Relaxed structures: Si0.09375Ge0.90625/Si on Si(110)

Each layer is strained to the substrate's lattice, and an alloy is one quasirandom cell.

A superlattice of the two layers (Ge58Si70), relaxed in r2SCAN:
128
Lattice="7.682 0 0 0 10.864 0 0 0 31.5785" pbc="T T T"
Ge 3.842 0.033 0.974
Si 0 0.054 1.017
Ge 1.917 4.033 0.986
Ge 5.765 4.033 0.978
Ge 0 5.468 0.973
Ge 3.841 5.46 0.983
Ge 1.888 9.5 0.978
Ge 5.794 9.496 0.984
Si 0.002 1.316 3.003
Ge 3.84 1.334 3.019
Ge 1.89 2.718 3.029
Ge 5.793 2.716 3.016
Ge 0.004 6.759 3.024
Ge 3.838 6.764 3.025
Ge 1.918 8.182 3.017
Ge 5.765 8.178 3.027
Ge 0.004 0.058 5.035
Ge 3.837 0.032 5.059
Ge 1.913 4.012 5.091
Ge 5.77 4.039 5.051
Ge 0.007 5.449 5.061
Ge 3.835 5.441 5.059
Ge 1.913 9.49 5.052
Ge 5.768 9.498 5.059
Ge 0.025 1.333 7.118
Ge 3.815 1.358 7.09
Si 1.913 2.727 7.099
Ge 5.768 2.735 7.092
Ge -0.001 6.767 7.09
Ge 3.842 6.776 7.091
Ge 1.912 8.185 7.092
Ge 5.77 8.187 7.094
Si 0.004 0.047 9.14
Ge 3.838 0.029 9.119
Ge 1.918 4.022 9.099
Ge 5.764 4.047 9.125
Ge 0.006 5.45 9.119
Ge 3.835 5.446 9.118
Ge 1.89 9.512 9.125
Ge 5.793 9.517 9.123
Si 0.002 1.315 11.116
Ge 1.889 2.713 11.149
Ge 5.794 2.71 11.148
Ge 3.836 6.767 11.147
Ge 3.84 1.334 11.156
Ge 0.005 6.761 11.156
Ge 1.917 8.181 11.151
Ge 5.765 8.177 11.151
Ge 0.003 0.059 13.148
Ge 3.837 0.032 13.197
Ge 1.914 4.012 13.209
Ge 5.769 4.036 13.182
Ge 3.836 5.441 13.178
Ge 0.006 5.453 13.196
Ge 1.913 9.486 13.188
Ge 5.768 9.492 13.189
Ge 0.026 1.343 15.222
Ge 3.815 1.344 15.242
Si 1.92 2.746 15.233
Ge 5.762 2.751 15.239
Ge 3.842 6.752 15.225
Ge 7.681 6.753 15.242
Ge 1.919 8.185 15.236
Ge 5.763 8.187 15.233
Si 1.921 4.066 17.176
Si 5.761 4.089 17.21
Si 0.004 5.411 17.208
Si 3.836 5.415 17.2
Si 1.921 9.519 17.211
Si 5.76 9.527 17.203
Si 0.004 10.855 17.196
Si 3.837 10.857 17.209
Si 0 1.361 19.103
Si 3.841 1.362 19.112
Si 1.921 2.711 19.098
Si 5.761 2.711 19.109
Si 0.002 6.792 19.106
Si 3.839 6.792 19.103
Si 1.92 8.143 19.11
Si 5.761 8.143 19.101
Si 1.92 4.076 21.015
Si 5.762 4.075 21.023
Si -0.001 5.431 21.022
Si 3.841 5.431 21.021
Si 1.92 9.506 21.024
Si 5.761 9.504 21.019
Si -0.001 10.862 21.021
Si 3.841 10.861 21.023
Si 0 1.357 22.941
Si 3.841 1.358 22.939
Si 1.92 2.715 22.934
Si 5.761 2.714 22.94
Si 0 6.79 22.939
Si 3.841 6.791 22.94
Si 1.92 8.148 22.941
Si 5.762 8.147 22.939
Si 0 0.001 24.864
Si 3.841 0 24.856
Si 1.92 4.073 24.854
Si 5.762 4.074 24.856
Si 0 5.43 24.854
Si 3.841 5.43 24.857
Si 1.92 9.507 24.858
Si 5.761 9.507 24.857
Si 0 1.361 26.786
Si 3.841 1.36 26.772
Si 1.921 2.717 26.775
Si 5.761 2.717 26.775
Si 0 6.79 26.771
Si 3.841 6.788 26.776
Si 1.921 8.145 26.773
Si 5.761 8.145 26.773
Si 1.92 4.077 28.693
Si 5.763 4.078 28.691
Si 0 5.427 28.685
Si 3.841 5.431 28.699
Si 1.921 9.51 28.685
Si 5.761 9.51 28.686
Si 0 10.858 28.704
Si 3.841 10.86 28.684
Si -0.001 1.348 30.628
Si 3.842 1.371 30.583
Si 1.916 2.695 30.592
Si 5.767 2.696 30.587
Si 0 6.806 30.581
Si 3.841 6.814 30.6
Si 1.914 8.145 30.591
Si 5.768 8.145 30.593
